Relaxed crystal structures

In2Hf4N3 (P-3m1), relaxed in r2SCAN:
{"group": "P-3m1", "cell": {"a": 3.221, "c": 15.33}, "sites": [["N", "1a", 0, 0, 0], ["Hf", "2d", "1/3", "2/3", 0.088], ["N", "2d", "2/3", "1/3", 0.1683], ["Hf", "2c", 0, 0, 0.2519], ["In", "2d", "1/3", "2/3", 0.4136]]}

In2Hf4N3 (R-3m), relaxed in r2SCAN:
{"group": "R-3m", "cell": {"a": 3.217, "c": 46.502}, "sites": [["N", "3a", 0, 0, 0], ["Hf", "6c", 0, 0, 0.3624], ["N", "6c", 0, 0, 0.2778], ["Hf", "6c", 0, 0, 0.0834], ["In", "6c", 0, 0, 0.4694]]}

Hf4InBi2N2 (P63/mmc), relaxed in r2SCAN:
{"group": "P6_3/mmc", "cell": {"a": 3.301, "c": 37.133}, "sites": [["Bi", "4f", "1/3", "2/3", 0.0526], ["Hf", "4f", "2/3", "1/3", 0.1189], ["N", "4e", 0, 0, 0.1517], ["Hf", "4f", "1/3", "2/3", 0.1847], ["In", "2d", "2/3", "1/3", 0.25]]}

Hf4InPb2N2 (P63/mmc), relaxed in r2SCAN:
{"group": "P6_3/mmc", "cell": {"a": 3.277, "c": 37.564}, "sites": [["Pb", "4f", "1/3", "2/3", 0.0499], ["Hf", "4f", "2/3", "1/3", 0.1204], ["N", "4e", 0, 0, 0.1527], ["Hf", "4f", "1/3", "2/3", 0.1854], ["In", "2d", "2/3", "1/3", 0.25]]}

Hf3InPbB2N (R3m), relaxed in r2SCAN:
{"group": "R3m", "cell": {"a": 3.22, "c": 42.129}, "sites": [["In", "3a", 0, 0, 0.3333], ["Hf", "3a", 0, 0, 0.0581], ["B", "3a", 0, 0, 0.4301], ["B", "3a", 0, 0, 0.7639], ["Hf", "3a", 0, 0, 0.138], ["N", "3a", 0, 0, 0.5041], ["Hf", "3a", 0, 0, 0.8658], ["Pb", "3a", 0, 0, 0.2597]]}

Hf4TlInPbB2N (R3m), relaxed in r2SCAN:
{"group": "R3m", "cell": {"a": 3.244, "c": 56.539}, "sites": [["Tl", "3a", 0, 0, 0.3333], ["Hf", "3a", 0, 0, 0.0439], ["B", "3a", 0, 0, 0.4064], ["B", "3a", 0, 0, 0.7395], ["Hf", "3a", 0, 0, 0.1019], ["In", "3a", 0, 0, 0.8124], ["Hf", "3a", 0, 0, 0.1892], ["N", "3a", 0, 0, 0.5439], ["Hf", "3a", 0, 0, 0.8998], ["Pb", "3a", 0, 0, 0.2784]]}

Hf8TlIn2PbB6N2 (P3m1), relaxed in r2SCAN:
{"group": "P3m1", "cell": {"a": 3.204, "c": 33.396}, "sites": [["Tl", "1c", "2/3", "1/3", 0.0006], ["Hf", "1a", 0, 0, 0.0758], ["B", "1b", "1/3", "2/3", 0.1252], ["B", "1c", "2/3", "1/3", 0.1254], ["Hf", "1a", 0, 0, 0.1769], ["B", "1b", "1/3", "2/3", 0.2287], ["B", "1c", "2/3", "1/3", 0.2287], ["Hf", "1a", 0, 0, 0.2805], ["B", "1b", "1/3", "2/3", 0.3323], ["B", "1c", "2/3", "1/3", 0.3319], ["Hf", "1a", 0, 0, 0.3814], ["In", "1c", "2/3", "1/3", 0.4557], ["Hf", "1a", 0, 0, 0.5297], ["N", "1b", "1/3", "2/3", 0.567], ["Hf", "1c", "2/3", "1/3", 0.6053], ["In", "1a", 0, 0, 0.6791], ["Hf", "1c", "2/3", "1/3", 0.7528], ["N", "1b", "1/3", "2/3", 0.7901], ["Hf", "1a", 0, 0, 0.8282], ["Pb", "1c", "2/3", "1/3", 0.906]]}

Hf4Ti3In2PbB6N2 (P3m1), relaxed in r2SCAN:
{"group": "P3m1", "cell": {"a": 3.144, "c": 27.874}, "sites": [["In", "1c", "2/3", "1/3", 0], ["Hf", "1a", 0, 0, 0.0899], ["B", "1b", "1/3", "2/3", 0.1499], ["B", "1c", "2/3", "1/3", 0.1504], ["Hf", "1a", 0, 0, 0.2128], ["B", "1b", "1/3", "2/3", 0.2752], ["B", "1c", "2/3", "1/3", 0.2754], ["Hf", "1a", 0, 0, 0.338], ["B", "1b", "1/3", "2/3", 0.3995], ["B", "1c", "2/3", "1/3", 0.4005], ["Hf", "1a", 0, 0, 0.4621], ["N", "1b", "1/3", "2/3", 0.5127], ["Ti", "1c", "2/3", "1/3", 0.5495], ["In", "1a", 0, 0, 0.6345], ["Ti", "1c", "2/3", "1/3", 0.7199], ["N", "1b", "1/3", "2/3", 0.758], ["Ti", "1a", 0, 0, 0.7963], ["Pb", "1c", "2/3", "1/3", 0.8859]]}

Ti7In2SnB6N2 (P3m1), relaxed in r2SCAN:
{"group": "P3m1", "cell": {"a": 3.061, "c": 26.513}, "sites": [["In", "1c", "2/3", "1/3", 0], ["Ti", "1a", 0, 0, 0.0883], ["B", "1b", "1/3", "2/3", 0.1455], ["B", "1c", "2/3", "1/3", 0.146], ["Ti", "1a", 0, 0, 0.2066], ["B", "1b", "1/3", "2/3", 0.2672], ["B", "1c", "2/3", "1/3", 0.2673], ["Ti", "1a", 0, 0, 0.3282], ["B", "1b", "1/3", "2/3", 0.3874], ["B", "1c", "2/3", "1/3", 0.3885], ["Ti", "1a", 0, 0, 0.449], ["N", "1b", "1/3", "2/3", 0.497], ["Ti", "1c", "2/3", "1/3", 0.536], ["In", "1a", 0, 0, 0.6266], ["Ti", "1c", "2/3", "1/3", 0.717], ["N", "1b", "1/3", "2/3", 0.759], ["Ti", "1a", 0, 0, 0.8026], ["Sn", "1c", "2/3", "1/3", 0.8901]]}

Hf4Ti3In2PbB6N2 (R-3m), relaxed in r2SCAN:
{"group": "R-3m", "cell": {"a": 3.146, "c": 169.107}, "sites": [["In", "6c", 0, 0, 0.0084], ["Hf", "6c", 0, 0, 0.3565], ["B", "6c", 0, 0, 0.0331], ["B", "6c", 0, 0, 0.6998], ["Hf", "6c", 0, 0, 0.3767], ["B", "6c", 0, 0, 0.0537], ["B", "6c", 0, 0, 0.7204], ["Hf", "6c", 0, 0, 0.3974], ["B", "6c", 0, 0, 0.0743], ["B", "6c", 0, 0, 0.7408], ["Hf", "6c", 0, 0, 0.4178], ["N", "6c", 0, 0, 0.7595], ["Ti", "6c", 0, 0, 0.0989], ["In", "6c", 0, 0, 0.4462], ["Ti", "6c", 0, 0, 0.1269], ["N", "6c", 0, 0, 0.7999], ["Ti", "6c", 0, 0, 0.4728], ["Pb", "6c", 0, 0, 0.1548]]}
